Relaxed structures: Cc Cu2SiSe3(010) on Pbca ZnAs(010)

2 cells of Cu2SiSe3(010) on 2 of ZnAs(010), with [101] along [001]; the film is strained by +4.8% and −3.2% in the plane and −1.3% along its normal. The learned potential PET-MAD placed the film on the substrate, for up to three pairs of terminations. DFT then relaxed up to 6 Å on each side of the interface, with the rest of the substrate held and the rest of the film rigid, and the same atoms of each slab alone.

The interface (56 As, 32 Cu, 48 Se, 16 Si and 56 Zn atoms), relaxed in r2SCAN+rVV10:
208
Lattice="0 7.5307 0 -11.3219 0 0 0 0 60.48" pbc="T T F"
As -9.291 0.744 6.923
As -3.63 0.744 6.923
As -6.458 3.019 6.922
As -0.797 3.019 6.922
Zn -8.083 4.708 7.61
Zn -2.422 4.708 7.61
Zn -10.914 6.588 7.605
Zn -5.253 6.588 7.605
As -10.535 4.324 8.265
As -4.874 4.324 8.265
As -7.705 6.973 8.265
As -2.044 6.973 8.265
Zn -5.723 1.324 8.558
Zn -0.062 1.324 8.558
Zn -8.55 2.435 8.558
Zn -2.889 2.435 8.558
Zn -5.845 4.753 10.49
Zn -0.184 4.753 10.49
Zn -8.674 6.544 10.492
Zn -3.013 6.544 10.492
As -10.53 0.77 10.798
As -4.869 0.77 10.798
As -7.699 2.996 10.8
As -2.038 2.996 10.8
As -9.269 4.53 11.842
As -3.608 4.53 11.842
As -6.438 6.766 11.842
As -0.777 6.766 11.842
Zn -8.271 1.005 12.144
Zn -2.61 1.005 12.144
Zn -11.102 2.761 12.144
Zn -5.441 2.761 12.144
Zn -8.271 4.77 14.079
Zn -2.61 4.77 14.079
Zn -11.102 6.526 14.079
Zn -5.441 6.526 14.079
As -9.269 0.765 14.381
As -3.608 0.765 14.381
As -6.438 3.001 14.381
As -0.777 3.001 14.381
As -10.545 4.53 15.449
As -4.884 4.53 15.449
As -7.714 6.766 15.449
As -2.053 6.766 15.449
Zn -5.881 1.005 15.752
Zn -0.22 1.005 15.752
Zn -8.712 2.761 15.752
Zn -3.051 2.761 15.752
Zn -5.881 4.77 17.687
Zn -0.22 4.77 17.687
Zn -8.712 6.526 17.687
Zn -3.051 6.526 17.687
As -10.545 0.765 17.989
As -4.884 0.765 17.989
As -7.714 3.001 17.989
As -2.053 3.001 17.989
As -9.269 4.53 19.057
As -3.608 4.53 19.057
As -6.438 6.766 19.057
As -0.777 6.766 19.057
Zn -8.271 1.005 19.359
Zn -2.61 1.005 19.359
Zn -11.102 2.761 19.359
Zn -5.441 2.761 19.359
Zn -8.271 4.77 21.294
Zn -2.61 4.77 21.294
Zn -11.102 6.526 21.294
Zn -5.441 6.526 21.294
As -9.269 0.765 21.596
As -3.608 0.765 21.596
As -6.438 3.001 21.596
As -0.777 3.001 21.596
As -10.545 4.53 22.664
As -4.884 4.53 22.664
As -7.714 6.766 22.664
As -2.053 6.766 22.664
Zn -5.881 1.005 22.966
Zn -0.22 1.005 22.966
Zn -8.712 2.761 22.966
Zn -3.051 2.761 22.966
Zn -5.881 4.77 24.901
Zn -0.22 4.77 24.901
Zn -8.712 6.526 24.901
Zn -3.051 6.526 24.901
As -10.545 0.765 25.204
As -4.884 0.765 25.204
As -7.714 3.001 25.204
As -2.053 3.001 25.204
As -0.803 6.763 26.196
As -9.266 4.538 26.284
As -3.588 4.551 26.276
As -6.446 6.772 26.31
Zn -8.264 0.975 26.537
Zn -2.609 0.987 26.539
Zn -11.112 2.77 26.546
Zn -5.393 2.772 26.557
Zn -8.064 4.766 28.479
Zn -2.499 4.871 28.502
Zn -0.022 6.551 28.478
As -9.371 0.622 28.695
As -3.592 0.728 28.711
Zn -5.54 6.818 28.669
As -6.395 2.955 28.776
As -0.775 2.995 28.814
As -10.424 4.541 29.587
As -4.83 4.581 29.625
Zn -8.746 2.651 29.914
Zn -2.987 2.703 29.93
As -7.796 6.829 29.982
As -2.108 6.816 29.999
Zn -0.256 0.961 30.13
Zn -6.845 1.759 31.162
Se -10.347 4.684 32.144
Cu -3.321 6.6 32.062
Si -9.041 6.659 32.074
Si -3.39 2.795 32.205
Se -4.814 4.705 32.155
Se -10.515 0.903 32.302
Se -4.853 0.983 32.339
Cu -8.849 2.699 32.28
Se -2.042 2.849 34.049
Se -7.771 6.609 33.961
Cu -0.579 4.722 34.064
Cu -6.248 4.815 34.086
Se -2.079 6.61 34.142
Cu -6.275 0.923 34.244
Cu -0.64 0.956 34.201
Se -7.662 2.87 34.295
Si -9.08 2.735 36.042
Cu -3.374 2.888 36.013
Se -10.46 4.708 36.032
Se -4.851 4.739 36.008
Si -3.388 6.469 35.992
Cu -9.02 6.653 35.999
Se -4.765 0.916 36.098
Se -10.488 0.974 36.063
Se -7.615 2.808 37.915
Se -1.954 6.573 37.915
Si -6.237 0.842 37.971
Cu -0.529 1.013 37.989
Se -2.008 2.87 37.968
Si -0.576 4.607 37.971
Cu -6.19 4.778 37.989
Se -7.669 6.636 37.968
Se -4.884 0.967 39.783
Cu -9.075 2.856 39.839
Se -10.545 4.732 39.783
Cu -3.414 6.621 39.839
Cu -3.413 2.856 39.917
Cu -9.074 6.621 39.917
Se -10.546 0.966 39.977
Se -4.885 4.731 39.977
Si -0.577 0.841 41.79
Cu -6.194 1.012 41.768
Se -1.954 2.807 41.844
Se -7.671 2.87 41.789
Si -6.237 4.607 41.79
Cu -0.533 4.778 41.768
Se -7.614 6.572 41.844
Se -2.01 6.636 41.789
Se -10.445 0.925 43.683
Se -4.838 0.988 43.735
Si -3.406 2.724 43.739
Se -4.784 4.691 43.683
Se -10.499 4.753 43.735
Si -9.067 6.49 43.739
Cu -9.021 2.896 43.757
Cu -3.36 6.661 43.757
Cu -0.584 0.973 45.607
Se -2.054 2.849 45.551
Cu -6.245 4.739 45.607
Se -7.715 6.615 45.551
Cu -6.243 0.973 45.684
Se -7.715 2.848 45.745
Cu -0.582 4.739 45.684
Se -2.054 6.614 45.745
Cu -3.363 2.895 47.535
Cu -9.024 6.66 47.535
Se -4.784 0.924 47.612
Se -10.501 0.988 47.557
Si -9.068 2.724 47.557
Se -10.445 4.689 47.612
Se -4.84 4.753 47.557
Si -3.407 6.489 47.557
Se -7.613 2.802 49.447
Se -1.952 6.567 49.447
Si -6.209 0.849 49.515
Se -2 2.885 49.483
Si -0.548 4.615 49.515
Se -7.661 6.65 49.483
Cu -0.511 1.027 49.565
Cu -6.172 4.793 49.565
Se -4.837 0.977 51.29
Se -10.498 4.743 51.29
Cu -9.028 2.812 51.43
Cu -3.367 6.577 51.43
Se -10.53 0.913 51.566
Cu -3.233 2.836 51.55
Se -4.87 4.679 51.566
Cu -8.894 6.601 51.55
Cu -6.755 0.931 52.635
Cu -1.094 4.696 52.635
Si -1.074 0.965 52.795
Si -6.734 4.73 52.795
Se -7.75 2.886 53.474
Se -2.089 6.652 53.474
Se -2.016 2.785 53.619
Se -7.677 6.551 53.619

The strained slab of Cc Cu2SiSe3(010) alone (32 Cu, 48 Se and 16 Si atoms), relaxed in r2SCAN+rVV10:
96
Lattice="0 7.5307 0 -11.3219 0 0 0 0 35.84" pbc="T T F"
Se -10.448 0.973 7.064
Se -4.787 4.74 7.063
Se -4.869 1.081 7.204
Se -10.53 4.846 7.204
Si -3.863 2.921 7.945
Si -9.523 6.685 7.945
Cu -9.532 2.897 8.01
Cu -3.871 6.663 8.009
Cu -0.342 0.982 9.12
Se -1.954 2.851 9.125
Cu -6.002 4.746 9.119
Se -7.614 6.614 9.125
Cu -6.16 1.014 9.238
Cu -0.499 4.781 9.238
Se -7.629 2.926 9.379
Se -1.968 6.692 9.379
Cu -3.291 2.957 11.106
Cu -8.952 6.723 11.106
Se -4.729 0.981 11.228
Se -10.436 1.052 11.199
Si -8.983 2.788 11.175
Se -10.39 4.747 11.228
Se -4.775 4.817 11.199
Si -3.322 6.553 11.175
Si -6.18 0.908 13.13
Cu -0.473 1.079 13.148
Se -7.559 2.874 13.074
Se -1.952 2.936 13.126
Si -0.519 4.673 13.13
Cu -6.134 4.844 13.148
Se -1.897 6.639 13.074
Se -7.613 6.702 13.126
Se -4.828 1.033 14.942
Se -10.489 4.798 14.942
Cu -9.019 2.922 14.998
Cu -3.358 6.687 14.998
Se -10.49 1.032 15.136
Cu -3.357 2.922 15.075
Se -4.829 4.797 15.136
Cu -9.018 6.687 15.075
Si -0.52 0.907 16.948
Cu -6.137 1.078 16.926
Se -7.614 2.936 16.948
Si -6.181 4.673 16.948
Cu -0.476 4.844 16.926
Se -1.953 6.702 16.948
Se -1.897 2.873 17.003
Se -7.558 6.638 17.003
Se -10.389 0.991 18.841
Se -4.728 4.756 18.841
Se -4.782 1.054 18.894
Si -3.35 2.79 18.898
Cu -8.964 2.961 18.916
Se -10.443 4.819 18.894
Si -9.011 6.556 18.898
Cu -3.304 6.727 18.916
Se -1.997 2.915 20.71
Se -7.658 6.681 20.71
Cu -6.187 1.039 20.843
Cu -0.527 1.039 20.765
Cu -6.188 4.804 20.765
Cu -0.526 4.805 20.843
Se -7.659 2.914 20.903
Se -1.998 6.68 20.903
Se -10.445 1.054 22.716
Si -9.012 2.79 22.716
Cu -3.307 2.961 22.694
Se -4.784 4.819 22.716
Si -3.351 6.555 22.716
Cu -8.968 6.726 22.694
Se -4.728 0.99 22.771
Se -10.389 4.755 22.771
Se -7.557 2.868 24.606
Se -1.943 2.95 24.642
Se -1.896 6.633 24.606
Se -7.604 6.716 24.642
Si -6.152 0.915 24.674
Cu -0.455 1.093 24.724
Si -0.491 4.681 24.674
Cu -6.116 4.858 24.724
Se -4.781 1.043 26.448
Se -10.442 4.809 26.448
Cu -8.972 2.878 26.588
Cu -3.311 6.643 26.588
Se -10.474 0.979 26.724
Cu -3.177 2.902 26.709
Se -4.813 4.745 26.724
Cu -8.838 6.667 26.709
Cu -6.699 0.997 27.793
Cu -1.038 4.762 27.793
Si -1.017 1.03 27.954
Si -6.678 4.796 27.954
Se -7.694 2.952 28.632
Se -2.033 6.717 28.632
Se -1.96 2.851 28.778
Se -7.621 6.616 28.778
